Relaxed structures: P-6m2 WN(0001) on Fm-3m Au(111)

7 cells of WN(0001) on 7 of Au(111), with [5-1-40] along [2-31]; the film is strained by +2.2% and +2.2% in the plane and −1.5% along its normal. The learned potential PET-MAD placed the film on the substrate, for up to three pairs of terminations. DFT then relaxed up to 6 Å on each side of the interface, with the rest of the substrate held and the rest of the film rigid, and the same atoms of each slab alone.

The interface (35 Au, 28 N and 28 W atoms), relaxed in r2SCAN+rVV10:
91
Lattice="-1.4537 7.5535 0 -5.8147 -5.0357 0 0 0 35.84" pbc="T T F"
Au -5.813 -3.36 7.116
Au -4.359 -0.842 7.116
Au -1.452 -0.842 7.116
Au -5.813 1.676 7.116
Au -2.906 1.676 7.116
Au -4.359 4.194 7.116
Au -1.452 4.194 7.116
Au -4.361 -2.522 9.543
Au -5.814 -0.004 9.543
Au -2.907 -0.004 9.543
Au -4.361 2.514 9.543
Au -1.454 2.514 9.543
Au -2.907 5.032 9.543
Au -1.453 7.55 9.543
Au -5.815 -1.679 11.915
Au -2.907 -1.679 11.915
Au -4.361 0.839 11.915
Au -1.454 0.839 11.915
Au -5.815 3.357 11.915
Au -2.907 3.357 11.915
Au -1.454 5.875 11.915
Au -4.36 -0.834 14.229
Au -5.858 -3.378 14.285
Au -1.412 -0.863 14.283
Au -5.812 1.725 14.293
Au -2.905 1.689 14.299
Au -4.361 4.194 14.295
Au -1.455 4.2 14.308
Au -4.481 -2.527 16.584
Au -2.842 -0.084 16.58
Au -5.758 0.102 16.601
Au -4.29 2.463 16.718
Au -1.446 2.622 16.721
Au -3.013 4.997 16.714
Au -0.005 -0.004 16.852
W -2.922 3.343 19.031
W -3.619 -2.414 19.086
W -6.101 -0.748 19.085
W -3.409 0.562 19.084
W -0.607 1.563 19.1
W -5.613 2.207 19.1
W -2.54 6.233 19.098
N -5.365 -2.196 20.487
N -2.722 -1.051 20.479
N -5.034 0.66 20.485
N -2.304 1.786 20.474
N -4.573 3.573 20.471
N -1.891 4.651 20.477
N -1.466 7.532 20.536
W -3.73 -2.421 21.86
W -6.049 -0.636 21.862
W -3.343 0.475 21.861
W -0.637 1.538 21.86
W -5.618 2.254 21.858
W -2.922 3.335 21.857
W -2.505 6.217 21.861
N -5.418 -2.182 23.284
N -2.719 -1.103 23.281
N -5.003 0.697 23.282
N -2.302 1.771 23.282
N -4.593 3.572 23.278
N -1.888 4.656 23.28
N -1.472 7.532 23.307
W -3.763 -2.422 24.692
W -6.048 -0.624 24.692
W -3.348 0.455 24.692
W -0.648 1.534 24.692
W -5.632 2.254 24.692
W -2.933 3.333 24.692
W -2.517 6.21 24.692
N -5.424 -2.182 26.028
N -2.725 -1.103 26.028
N -5.009 0.696 26.028
N -2.309 1.775 26.028
N -4.594 3.573 26.028
N -1.894 4.652 26.028
N -1.479 7.53 26.028
W -3.763 -2.42 27.582
W -6.048 -0.622 27.582
W -3.348 0.457 27.582
W -0.648 1.537 27.582
W -5.632 2.256 27.582
W -2.933 3.335 27.582
W -2.517 6.212 27.582
N -5.428 -2.178 28.679
N -2.728 -1.099 28.679
N -0.028 -0.02 28.679
N -5.012 0.699 28.679
N -2.313 1.778 28.679
N -4.597 3.577 28.679
N -1.897 4.656 28.679

The strained slab of P-6m2 WN(0001) alone (28 N and 28 W atoms), relaxed in r2SCAN+rVV10:
56
Lattice="-1.4537 7.5535 0 -5.8147 -5.0357 0 0 0 23.04" pbc="T T F"
W -3.771 -2.435 6.738
W -6.055 -0.637 6.738
W -3.356 0.442 6.738
W -0.656 1.521 6.738
W -5.64 2.24 6.738
W -2.94 3.32 6.738
W -2.525 6.197 6.738
N -5.434 -2.196 8.12
N -2.734 -1.116 8.12
N -5.019 0.682 8.12
N -2.319 1.761 8.12
N -4.603 3.559 8.12
N -1.904 4.639 8.12
N -1.488 7.516 8.12
W -3.769 -2.428 9.492
W -6.053 -0.629 9.492
W -3.354 0.45 9.492
W -0.654 1.529 9.492
W -5.638 2.248 9.492
W -2.938 3.327 9.492
W -2.523 6.205 9.492
N -5.428 -2.186 10.927
N -2.728 -1.107 10.927
N -5.013 0.691 10.927
N -2.313 1.77 10.927
N -4.597 3.569 10.927
N -1.898 4.648 10.927
N -1.482 7.525 10.927
W -3.765 -2.421 12.331
W -6.049 -0.623 12.331
W -3.35 0.457 12.331
W -0.65 1.536 12.331
W -5.634 2.255 12.331
W -2.934 3.334 12.331
W -2.519 6.212 12.331
N -5.426 -2.18 13.668
N -2.726 -1.101 13.668
N -0.027 -0.022 13.668
N -5.011 0.697 13.668
N -2.311 1.776 13.668
N -4.595 3.575 13.668
N -1.896 4.654 13.668
W -3.765 -2.419 15.221
W -6.049 -0.62 15.221
W -3.349 0.459 15.221
W -0.65 1.538 15.221
W -5.634 2.257 15.221
W -2.934 3.336 15.221
W -2.519 6.214 15.221
N -5.429 -2.177 16.319
N -2.73 -1.098 16.319
N -0.03 -0.019 16.319
N -5.014 0.701 16.319
N -2.314 1.78 16.319
N -4.599 3.578 16.319
N -1.899 4.657 16.319
